Relaxed structures from a DFT study of Rh on Si's site in Si (Fd-3m)

They can include metastable forms and reference structures, such as a clean host or a free molecule. Learned potentials proposed many of the starting structures, and made any amorphous part.

A periodic cell (RhSi255, charge +1), relaxed in HSE06:
256
Lattice="-10.8781 10.8781 10.8781 10.8781 -10.8781 10.8781 10.8781 10.8781 -10.8781" pbc="T T T"
Si 9.518 9.519 -9.518
Si 8.158 10.878 -8.159
Si 6.799 9.519 -6.799
Si 12.236 9.517 -6.799
Si 8.156 8.157 -5.44
Si 5.442 10.878 -5.436
Si 9.517 4.079 -4.08
Si 14.958 4.084 -4.075
Si 6.798 6.798 -4.08
Si 12.237 6.798 -4.081
Si 4.079 9.519 -4.079
Si 9.517 9.518 -4.081
Si 6.803 12.239 -4.075
Si 4.08 14.955 -4.078
Si 16.315 2.721 -2.717
Si 8.156 5.437 -2.721
Si 13.593 5.445 -2.714
Si 5.437 8.157 -2.722
Si 10.874 8.155 -2.724
Si 2.719 10.878 -2.719
Si 8.164 10.874 -2.714
Si 5.44 13.596 -2.717
Si 2.724 16.324 -2.726
Si 4.079 1.359 -1.356
Si 14.957 1.359 -1.36
Si 1.359 4.08 -1.358
Si 6.798 4.079 -1.361
Si 12.237 4.077 -1.36
Si 4.08 6.795 -1.364
Si 9.517 6.798 -1.361
Si 1.36 9.519 -1.36
Si 6.796 9.518 -1.361
Si 12.236 9.517 -1.37
Si 4.078 12.238 -1.36
Si -0.001 0.001 0.002
Si 5.439 -0.001 0.002
Si 2.718 2.72 0.002
Si 8.156 2.718 -0.001
Si 13.596 2.718 -0.001
Si -0.002 5.441 0.002
Si 5.437 5.437 -0.001
Si 10.874 5.434 -0.004
Si 16.313 5.44 0.004
Si 2.718 8.156 -0.003
Si 8.153 8.155 -0.004
Si 13.575 8.165 0.007
Si 0.002 10.879 -0.001
Si 5.437 10.877 -0.001
Si 10.885 10.857 0.008
Si 2.72 13.601 -0.003
Si 8.159 13.594 0.004
Si 0.001 16.319 -0.001
Si 4.081 -1.361 1.361
Si 9.518 -1.359 1.36
Si 14.959 -1.359 1.358
Si 1.358 1.361 1.361
Si 6.799 1.36 1.361
Si 12.236 1.359 1.359
Si 17.677 1.359 1.36
Si 4.079 4.08 1.361
Si 9.517 4.077 1.359
Si 14.957 4.075 1.36
Si 1.36 6.799 1.36
Si 6.796 6.798 1.359
Si 12.236 6.788 1.359
Si -1.356 9.519 1.36
Si 4.078 9.517 1.358
Si 9.508 9.517 1.359
Si 1.36 12.24 1.358
Si 6.795 12.238 1.36
Si -1.358 14.958 1.359
Si 4.078 14.958 1.36
Si 1.359 17.677 1.361
Si 5.442 -2.722 2.721
Si 10.877 -2.718 2.721
Si 16.318 -2.718 2.719
Si 2.719 0 2.72
Si 8.158 0 2.72
Si 13.598 0 2.72
Si -0.003 2.723 2.721
Si 5.442 2.723 2.719
Si 10.877 2.718 2.719
Si 16.317 2.718 2.721
Si -2.725 5.445 2.724
Si 2.719 5.439 2.72
Si 8.164 5.445 2.715
Si 13.597 5.434 2.72
Si 0.002 8.158 2.721
Si 5.437 8.158 2.719
Si 10.886 8.167 2.699
Si -2.714 10.878 2.72
Si 2.719 10.878 2.72
Si 8.153 10.878 2.72
Si 0.002 13.599 2.719
Si 5.437 13.598 2.721
Si 2.719 16.317 2.72
Si -0.003 19.034 2.719
Si 4.079 -4.079 4.079
Si 9.517 -4.077 4.08
Si 14.957 -4.075 4.079
Si 6.799 -1.36 4.079
Si 12.236 -1.359 4.081
Si -1.36 1.36 4.079
Si 4.081 1.362 4.079
Si 9.518 1.359 4.08
Si 14.959 1.359 4.081
Si -4.079 4.077 4.08
Si 1.36 4.08 4.079
Si 6.803 4.084 4.08
Si 12.238 4.076 4.079
Si -1.358 6.798 4.08
Si 4.078 6.799 4.08
Si 9.525 6.806 4.084
Si 14.958 6.788 4.081
Si -4.069 9.518 4.081
Si 1.36 9.517 4.081
Si 6.795 9.519 4.079
Si -1.356 12.238 4.079
Si 4.078 12.24 4.081
Si 9.508 12.238 4.081
Si 1.36 14.958 4.079
Si -1.365 17.673 4.08
Si 5.437 -5.437 5.441
Si 10.874 -5.434 5.443
Si 2.718 -2.72 5.437
Si 8.156 -2.718 5.441
Si 13.596 -2.717 5.44
Si -0.001 -0.001 5.437
Si 5.44 0.001 5.437
Si 10.875 0.001 5.442
Si -2.718 2.718 5.441
Si 2.72 2.72 5.438
Si 8.16 2.721 5.438
Si 13.598 2.718 5.44
Si -5.435 5.434 5.444
Si 0.001 5.437 5.441
Si 5.44 5.441 5.438
Si 10.881 5.44 5.436
Si -2.715 8.155 5.443
Si 2.72 8.156 5.442
Si 8.159 8.162 5.436
Si 0.002 10.877 5.44
Si 5.437 10.879 5.44
Si -2.72 13.595 5.436
Si 2.718 13.601 5.442
Si -0.002 16.315 5.438
Si 9.517 -6.797 6.8
Si 6.798 -4.079 6.8
Si 12.237 -4.077 6.8
Si 4.079 -1.359 6.795
Si 9.513 -1.36 6.803
Si 1.36 1.359 6.795
Si 6.799 1.361 6.797
Si 12.237 1.359 6.799
Si -1.359 4.079 6.8
Si 4.08 4.08 6.797
Si 9.519 4.081 6.798
Si -4.078 6.798 6.8
Si 1.359 6.794 6.804
Si 6.8 6.799 6.799
Si 12.233 6.807 6.791
Si -6.798 9.517 6.809
Si -1.358 9.518 6.8
Si 4.078 9.518 6.799
Si 9.525 9.514 6.792
Si -4.086 12.243 6.792
Si 1.36 12.238 6.799
Si 6.796 12.239 6.8
Si -6.794 14.951 6.792
Si 10.874 -8.154 8.164
Si 8.156 -5.437 8.161
Si 13.593 -5.445 8.153
Si 5.435 -2.716 8.159
Si 10.876 -2.718 8.161
Si 2.719 0 8.153
Si 8.153 0.005 8.164
Si 0.003 2.716 8.159
Si 5.443 2.723 8.154
Si 10.879 2.721 8.157
Si -2.718 5.437 8.161
Si 2.724 5.433 8.165
Si 8.16 5.441 8.157
Si -5.435 8.155 8.164
Si 0.001 8.157 8.161
Si 5.44 8.16 8.157
Si 10.881 8.162 8.158
Si -8.159 10.878 8.164
Si -2.725 10.874 8.153
Si 2.719 10.878 8.159
Si 8.165 10.883 8.153
Si -5.443 13.594 8.159
Si -0.002 13.596 8.156
Si 9.517 -9.518 9.521
Si 6.798 -6.797 9.519
Si 4.084 -4.072 9.525
Si 9.517 -4.078 9.519
Si 6.792 -1.364 9.525
Si -1.353 1.365 9.525
Si 4.08 1.361 9.509
Si 9.52 1.361 9.518
Si -4.078 4.079 9.519
Si 1.355 4.072 9.525
Si 6.8 4.081 9.518
Si 12.237 4.085 9.513
Si -6.798 6.798 9.521
Si -1.359 6.797 9.519
Si 4.08 6.801 9.518
Si 9.519 6.799 9.517
Si -9.518 9.519 9.522
Si -4.079 9.518 9.521
Si 1.36 9.519 9.518
Si 6.803 9.518 9.514
Si -1.365 12.239 9.514
Si 8.156 -8.157 10.88
Si 8.158 -2.716 10.882
Si 5.431 0.021 10.886
Si 2.74 2.712 10.886
Si 8.163 2.723 10.875
Si -5.438 5.437 10.88
Si 0.003 5.439 10.882
Si 5.443 5.444 10.874
Si -8.158 8.158 10.88
Si -2.718 8.157 10.88
Si 2.72 8.161 10.878
Si 8.161 8.16 10.877
Si -0.003 10.877 10.875
Si 5.442 10.879 10.875
Si 9.514 -6.794 12.237
Si 6.792 -4.072 12.233
Si 6.809 1.36 12.238
Si -1.353 4.072 12.233
Si 4.08 4.09 12.237
Si -4.075 6.794 12.237
Si 1.36 6.803 12.239
Si 6.799 6.801 12.237
Si 4.063 -1.345 12.254
Si 1.375 1.343 12.255
Si 5.432 -2.713 13.62
Rh 2.721 0.001 13.596
Si 0.006 2.712 13.62
Si 5.431 2.712 13.577
Si -2.714 5.434 13.602
Si 2.719 5.445 13.598
Si 8.153 5.434 13.593
Si 1.378 -1.341 14.938
Si 4.062 1.344 14.942
Si -4.082 4.08 14.958
Si 1.358 4.09 14.959
Si 6.792 4.073 14.962
Si 2.74 -2.711 16.309
Si 0.008 0.02 16.309
Si 5.432 -0.021 16.311
Si -2.725 2.724 16.322
Si 2.698 2.713 16.311
Si 5.435 5.439 16.314
Si 1.358 1.361 17.688

A periodic cell (RhSi255, net moment 1 μB), relaxed in HSE06:
256
Lattice="-10.8781 10.8781 10.8781 10.8781 -10.8781 10.8781 10.8781 10.8781 -10.8781" pbc="T T T"
Si 9.52 9.521 -9.521
Si 10.883 8.164 -8.161
Si 8.16 10.88 -8.16
Si 9.529 6.81 -6.796
Si 6.801 9.521 -6.798
Si 5.444 5.446 -5.438
Si 10.882 5.443 -5.436
Si 8.162 8.163 -5.436
Si 5.442 10.879 -5.436
Si 4.084 4.089 -4.075
Si 9.523 4.083 -4.076
Si 14.959 4.081 -4.075
Si 6.802 6.804 -4.076
Si 12.24 6.801 -4.073
Si 4.081 9.52 -4.078
Si 9.52 9.521 -4.073
Si 6.8 12.24 -4.075
Si 5.441 2.722 -2.719
Si 10.879 2.722 -2.715
Si 2.719 5.443 -2.719
Si 8.16 5.441 -2.717
Si 13.6 5.443 -2.71
Si 5.441 8.16 -2.715
Si 10.88 8.161 -2.712
Si 2.72 10.879 -2.719
Si 8.162 10.881 -2.71
Si 5.437 13.603 -2.722
Si 4.08 1.361 -1.362
Si 9.52 1.358 -1.358
Si 14.96 1.36 -1.362
Si 6.799 4.08 -1.358
Si 12.239 4.083 -1.352
Si 4.077 6.801 -1.358
Si 9.519 6.8 -1.355
Si 1.36 9.519 -1.36
Si 6.802 9.52 -1.352
Si 4.079 12.241 -1.362
Si 10.879 -0.001 0.001
Si 2.717 2.718 -0.003
Si 8.157 2.715 -0.001
Si 13.6 2.719 0
Si 5.434 5.438 -0.001
Si 10.873 5.443 0.01
Si 2.718 8.16 0.001
Si 8.162 8.154 0.01
Si 0.001 10.878 0.001
Si 5.438 10.881 0
Si 2.719 13.606 -0.008
Si 0.002 16.32 -0.003
Si 1.358 1.358 1.357
Si 6.795 1.356 1.359
Si 12.239 1.359 1.36
Si 17.68 1.36 1.356
Si 4.075 4.076 1.359
Si 9.514 4.073 1.361
Si 14.957 4.079 1.362
Si 1.359 6.794 1.356
Si 6.792 6.795 1.361
Si 12.227 6.806 1.387
Si -1.359 9.517 1.36
Si 4.078 9.52 1.36
Si 9.525 9.508 1.387
Si 1.36 12.244 1.356
Si 6.798 12.238 1.362
Si -1.355 14.961 1.359
Si 4.079 14.961 1.356
Si 1.362 17.679 1.357
Si 5.437 -2.72 2.719
Si 10.874 -2.719 2.718
Si 16.32 -2.716 2.72
Si 2.714 -0.005 2.717
Si 8.156 -0.002 2.72
Si 13.602 0 2.718
Si -0.001 2.718 2.719
Si 5.422 2.703 2.718
Si 10.877 2.716 2.72
Si 16.318 2.72 2.718
Si -2.72 5.438 2.718
Si 2.717 5.437 2.72
Si 8.118 5.399 2.713
Si 13.594 5.437 2.72
Si 0 8.155 2.718
Si 5.435 8.158 2.72
Si -2.716 10.88 2.72
Si 2.719 10.883 2.718
Si 8.156 10.875 2.72
Si 0.002 13.601 2.72
Si 5.439 13.599 2.718
Si -2.702 16.335 2.718
Si 2.72 16.319 2.719
Si 10.811 8.092 2.788
Si 9.515 -4.079 4.08
Si 14.959 -4.076 4.079
Si 1.36 -1.359 4.082
Si 6.796 -1.361 4.08
Si 12.238 -1.359 4.077
Si 4.068 1.349 4.082
Si -1.365 1.365 4.081
Si 9.516 1.357 4.079
Si 14.96 1.36 4.08
Si 1.358 4.077 4.08
Si 6.772 4.053 4.083
Si 12.234 4.077 4.08
Si 9.454 6.735 4.095
Si -1.36 6.796 4.08
Si 4.076 6.797 4.079
Si -4.077 9.522 4.08
Si 1.36 9.519 4.077
Si 6.796 9.515 4.08
Si -1.357 12.241 4.079
Si 4.079 12.241 4.08
Si -4.053 14.984 4.083
Si 1.362 14.961 4.08
Si 10.878 -5.438 5.437
Si 2.722 -2.722 5.442
Si 8.155 -2.72 5.442
Si 13.598 -2.718 5.439
Si -0.003 0.003 5.442
Si 5.435 -0.004 5.442
Si 10.877 -0.001 5.439
Si -2.728 2.728 5.44
Si 2.715 2.716 5.442
Si 8.153 2.713 5.44
Si 13.597 2.719 5.437
Si -0.001 5.436 5.442
Si 5.432 5.434 5.44
Si 10.868 5.427 5.441
Si 8.146 8.149 5.441
Si -2.719 8.159 5.437
Si 2.718 8.158 5.439
Si -5.427 10.889 5.441
Si 0.001 10.879 5.439
Si 5.438 10.878 5.437
Si -2.713 13.603 5.44
Si 2.72 13.601 5.442
Si 6.797 -4.081 6.804
Si 12.237 -4.078 6.798
Si 4.078 -1.362 6.805
Si 9.516 -1.36 6.801
Si 1.357 1.359 6.805
Si 6.795 1.356 6.802
Si 12.238 1.359 6.798
Si -1.362 4.078 6.804
Si 4.075 4.076 6.802
Si 9.514 4.07 6.803
Si 14.953 4.086 6.793
Si -4.086 6.804 6.793
Si 1.359 6.797 6.8
Si 6.789 6.795 6.803
Si 12.225 6.825 6.763
Si -1.359 9.518 6.798
Si 4.078 9.519 6.798
Si 9.544 9.505 6.763
Si -4.07 12.243 6.803
Si 1.36 12.24 6.801
Si 6.805 12.234 6.793
Si 13.591 5.457 8.135
Si -5.458 8.165 8.135
Si 8.177 10.872 8.135
Si 8.161 -5.444 8.156
Si 5.435 -2.721 8.168
Si 10.878 -2.719 8.159
Si 2.718 -0.001 8.166
Si 8.156 -0.001 8.163
Si -0.002 2.716 8.168
Si 5.438 2.719 8.161
Si 10.878 2.716 8.159
Si -2.725 5.442 8.156
Si 2.718 5.437 8.163
Si 8.157 5.438 8.159
Si 0 8.159 8.159
Si 5.435 8.159 8.159
Si 10.875 8.156 8.153
Si -2.716 10.878 8.159
Si 2.72 10.879 8.159
Si 5.444 13.596 8.156
Si 6.799 -6.799 9.518
Si 12.238 -6.81 9.505
Si 4.072 -4.072 9.537
Si 9.518 -4.082 9.516
Si 1.36 -1.359 9.531
Si 6.796 -1.36 9.526
Si -1.353 1.353 9.537
Si 4.079 1.36 9.523
Si 9.52 1.358 9.52
Si -4.08 4.08 9.518
Si 1.359 4.077 9.525
Si 6.798 4.079 9.52
Si 12.237 4.09 9.505
Si -6.804 6.804 9.505
Si -1.363 6.799 9.516
Si 4.077 6.801 9.52
Si 9.517 6.798 9.517
Si -4.091 9.519 9.505
Si 1.36 9.519 9.518
Si 6.81 9.518 9.505
Si 8.162 -8.162 10.87
Si 5.439 -5.439 10.882
Si 10.878 -5.447 10.87
Si 2.711 -2.71 10.906
Si 8.159 -2.721 10.879
Si 0.009 -0.008 10.906
Si 5.436 0.005 10.888
Si -2.72 2.72 10.882
Si 2.724 2.717 10.887
Si 8.163 2.722 10.877
Si -5.443 5.443 10.87
Si -0.002 5.44 10.879
Si 5.441 5.444 10.877
Si -8.16 8.16 10.872
Si -2.728 8.159 10.87
Si 2.719 8.16 10.88
Si 8.16 8.161 10.875
Si -5.441 10.876 10.875
Si 5.447 10.878 10.87
Si 9.518 -6.802 12.234
Si 6.799 -4.078 12.24
Si 6.806 1.365 12.239
Si -1.36 4.08 12.24
Si 4.084 4.087 12.239
Si -4.083 6.799 12.234
Si 1.358 6.801 12.238
Si 6.802 6.804 12.237
Si -6.801 9.517 12.235
Si -1.366 9.518 12.234
Si 4.085 9.52 12.234
Si 4.073 -1.349 12.265
Si 1.37 1.354 12.265
Si 5.441 -2.715 13.598
Si 0.004 2.722 13.598
Si 5.479 2.76 13.591
Si -2.721 5.44 13.596
Si 2.72 5.443 13.598
Si 2.787 0.069 13.664
Rh 1.361 -1.359 14.802
Si 4.043 -4.044 14.946
Si -1.324 1.325 14.946
Si 6.786 -6.785 14.956
Si 4.143 1.424 14.973
Si -4.066 4.067 14.956
Si 1.363 4.082 14.958
Si -6.794 6.795 14.959
Si 2.632 -2.633 16.243
Si 0.087 -0.087 16.242
Si 5.416 -5.416 16.312
Si -2.697 2.697 16.312
Si 2.73 2.732 16.319
Si -5.431 5.431 16.318
Si 4.052 -1.346 17.641
Si 1.373 1.334 17.641
Si -1.356 4.073 17.671
Si 2.722 0.004 19.031
Si 0.006 2.702 19.013
Si 1.36 -1.359 20.387
Si -1.355 1.355 20.383
Si 0.001 -0.001 21.75

A periodic cell (RhSi255, charge -1, net moment 2 μB), relaxed in r2SCAN:
256
Lattice="-10.8885 10.8885 10.8885 10.8885 -10.8885 10.8885 10.8885 10.8885 -10.8885" pbc="T T T"
Si 9.528 9.529 -9.529
Si 10.894 8.172 -8.167
Si 8.166 10.889 -8.168
Si 9.536 6.813 -6.806
Si 10.891 5.446 -5.443
Si 8.167 8.167 -5.445
Si 9.53 4.084 -4.082
Si 14.971 4.092 -4.074
Si 6.804 6.804 -4.084
Si 12.25 6.807 -4.081
Si 9.526 9.528 -4.084
Si 6.797 12.249 -4.092
Si 4.083 14.972 -4.082
Si 10.892 2.724 -2.72
Si 16.336 2.726 -2.721
Si 8.167 5.445 -2.721
Si 13.612 5.459 -2.707
Si 5.445 8.166 -2.722
Si 10.89 8.169 -2.722
Si 2.722 10.887 -2.722
Si 8.154 10.889 -2.735
Si 5.444 13.61 -2.723
Si 2.721 16.321 -2.71
Si 9.537 1.36 -1.353
Si 14.973 1.363 -1.361
Si 6.805 4.083 -1.361
Si 12.25 4.086 -1.359
Si 4.082 6.8 -1.366
Si 9.528 6.807 -1.36
Si 6.806 9.526 -1.361
Si 12.241 9.531 -1.357
Si 4.084 12.248 -1.36
Si 9.512 12.248 -1.378
Si 1.362 14.963 -1.353
Si 10.895 -0.001 0.006
Si 16.334 0 -0.001
Si 2.721 2.722 -0.004
Si 8.167 2.721 0.001
Si 13.613 2.725 0.001
Si 5.445 5.445 0
Si 10.89 5.447 0.003
Si 2.722 8.164 -0.002
Si 8.172 8.171 0.004
Si -0.002 10.886 0.001
Si 5.447 10.889 0.001
Si 2.723 13.605 0.006
Si 0.001 16.332 0.001
Si 4.084 -1.362 1.36
Si 9.529 -1.363 1.362
Si 14.972 -1.363 1.361
Si 1.358 1.364 1.359
Si 6.804 1.359 1.36
Si 12.253 1.363 1.364
Si 17.694 1.363 1.359
Si 4.082 4.082 1.359
Si 9.526 4.083 1.361
Si 14.969 4.09 1.364
Si 1.359 6.805 1.359
Si 6.807 6.805 1.36
Si 12.241 6.813 1.366
Si 4.084 9.527 1.36
Si 9.54 9.528 1.362
Si 1.36 12.246 1.364
Si 6.81 12.249 1.363
Si -1.36 14.973 1.361
Si 4.085 14.971 1.362
Si 1.363 17.695 1.36
Si 2.721 0.001 2.721
Si 8.166 -0.002 2.723
Si 13.609 -0.001 2.723
Si -0.005 2.727 2.72
Si 5.438 2.716 2.721
Si 10.889 2.723 2.723
Si 16.331 2.725 2.72
Si 2.721 5.444 2.721
Si 8.155 5.432 2.723
Si 13.608 5.452 2.724
Si -0.002 8.167 2.72
Si 5.447 8.168 2.722
Si 10.877 8.153 2.737
Si 2.723 10.889 2.723
Si 8.175 10.886 2.72
Si -0.001 13.61 2.724
Si 5.448 13.611 2.723
Si -2.71 16.344 2.723
Si 2.724 16.333 2.723
Si 12.283 9.487 4.05
Si 4.085 -4.084 4.085
Si 1.364 -1.358 4.084
Si 6.806 -1.363 4.085
Si 12.247 -1.364 4.086
Si 17.692 -1.362 4.081
Si -1.362 1.362 4.082
Si 4.08 1.358 4.084
Si 9.527 1.36 4.083
Si 14.969 1.363 4.08
Si 1.36 4.083 4.082
Si 6.797 4.074 4.083
Si 12.249 4.087 4.084
Si -1.363 6.807 4.083
Si 4.084 6.806 4.081
Si 9.512 6.79 4.082
Si -4.088 9.531 4.092
Si 1.36 9.53 4.08
Si 6.81 9.529 4.083
Si -1.364 12.25 4.084
Si 4.085 12.252 4.086
Si -4.067 14.986 4.082
Si 1.362 14.972 4.084
Si 5.448 -5.444 5.448
Si 2.724 -2.721 5.447
Si 8.166 -2.726 5.447
Si 13.609 -2.727 5.445
Si 0 0.001 5.445
Si 5.443 -0.002 5.446
Si 10.884 -0.002 5.448
Si 16.327 -0.001 5.438
Si -2.724 2.724 5.441
Si 2.721 2.722 5.445
Si 8.165 2.719 5.445
Si 13.609 2.723 5.444
Si -0.001 5.446 5.441
Si 5.443 5.444 5.443
Si 10.885 5.444 5.447
Si -2.723 8.169 5.443
Si 2.723 8.172 5.439
Si 8.168 8.163 5.444
Si -0.001 10.89 5.444
Si 5.448 10.89 5.445
Si -2.721 13.613 5.447
Si 2.724 13.615 5.449
Si -5.442 16.33 5.443
Si 13.596 8.153 5.456
Si -5.428 10.901 5.457
Si 6.801 -4.079 6.815
Si 12.247 -4.09 6.803
Si 4.081 -1.358 6.811
Si 9.52 -1.361 6.813
Si 14.97 -1.363 6.804
Si 1.36 1.362 6.808
Si 6.804 1.36 6.807
Si 12.249 1.36 6.805
Si -1.362 4.084 6.803
Si 4.083 4.085 6.804
Si 9.527 4.081 6.806
Si -4.084 6.807 6.804
Si 1.362 6.813 6.796
Si 6.805 6.806 6.805
Si 12.251 6.79 6.82
Si -1.36 9.527 6.807
Si 4.085 9.529 6.805
Si 9.538 9.527 6.795
Si -4.067 12.248 6.821
Si 1.362 12.25 6.806
Si 6.811 12.252 6.804
Si 13.613 -5.453 8.158
Si 8.167 -5.445 8.165
Si 5.438 -2.716 8.18
Si 10.885 -2.726 8.167
Si 2.72 0.002 8.173
Si 8.153 -0.002 8.179
Si -0.003 2.725 8.165
Si 5.442 2.721 8.166
Si 10.887 2.719 8.168
Si -2.723 5.445 8.165
Si 8.165 5.443 8.167
Si 2.721 5.455 8.154
Si -5.449 8.171 8.161
Si 0.001 8.167 8.166
Si 5.444 8.166 8.168
Si 10.888 8.163 8.165
Si -2.71 10.889 8.179
Si 2.724 10.889 8.167
Si 8.172 10.886 8.161
Si -5.441 13.61 8.164
Si 6.801 -6.795 9.532
Si 12.246 -6.808 9.521
Si 9.518 -4.079 9.532
Si 12.248 -1.363 9.527
Si 4.081 1.369 9.531
Si 9.526 1.36 9.529
Si -4.083 4.083 9.528
Si 1.362 4.097 9.512
Si 6.804 4.082 9.528
Si -6.804 6.805 9.526
Si -1.361 6.804 9.528
Si 4.084 6.803 9.528
Si 9.527 6.806 9.528
Si -4.083 9.526 9.526
Si 1.363 9.526 9.529
Si 6.808 9.529 9.525
Si -6.807 12.248 9.523
Si 4.069 -4.054 9.556
Si 6.779 -1.348 9.553
Si 8.165 -8.163 10.885
Si 5.438 -5.429 10.895
Si 10.885 -5.444 10.885
Si 2.714 -2.674 10.935
Si 8.152 -2.716 10.895
Si -0.012 0.013 10.872
Si 5.402 0.008 10.931
Si -2.72 2.721 10.886
Si 2.709 2.732 10.873
Si 8.166 2.721 10.89
Si -5.444 5.445 10.888
Si 0.001 5.441 10.886
Si 5.44 5.438 10.893
Si -8.166 8.167 10.886
Si -2.723 8.166 10.888
Si 2.722 8.163 10.89
Si 8.165 8.166 10.889
Si -5.445 10.888 10.886
Si 9.518 -6.796 12.25
Si 1.401 1.319 12.204
Si 6.805 6.803 12.249
Si 6.776 -4.054 12.263
Si 9.522 -1.358 12.252
Si 6.801 1.369 12.252
Si -1.346 4.067 12.25
Si 4.083 4.069 12.25
Si -4.078 6.8 12.251
Si 1.362 6.8 12.251
Si 3.974 -1.244 12.358
Si 8.151 -5.429 13.609
Si 5.397 -2.674 13.618
Si 8.16 0.002 13.613
Si 0.034 2.686 13.588
Si 5.46 2.732 13.624
Si -2.714 5.435 13.609
Si 2.724 5.434 13.608
Si -5.442 8.164 13.61
Si 0 8.162 13.612
Si 5.443 8.163 13.611
Rh 2.651 0.069 13.682
Si 4.128 1.319 14.932
Si 6.803 -6.802 14.971
Si 4.079 -4.076 14.98
Si -1.339 1.352 14.964
Si -4.077 4.081 14.975
Si 1.37 4.059 14.963
Si -1.359 6.798 14.975
Si 4.081 6.8 14.971
Si 5.441 -5.442 16.331
Si 0.029 -0.024 16.304
Si -2.709 2.713 16.324
Si 2.744 2.686 16.299
Si 0.009 5.429 16.324
Si 4.082 -1.361 17.681
Si 1.368 1.352 17.672
Si -1.358 4.08 17.691
Si 4.082 4.067 17.679
Si 2.724 -0.002 19.046
Si 0.008 2.713 19.041
Si 1.362 -1.36 20.411
Si -1.36 1.364 20.41
Si -0.001 0.001 21.773
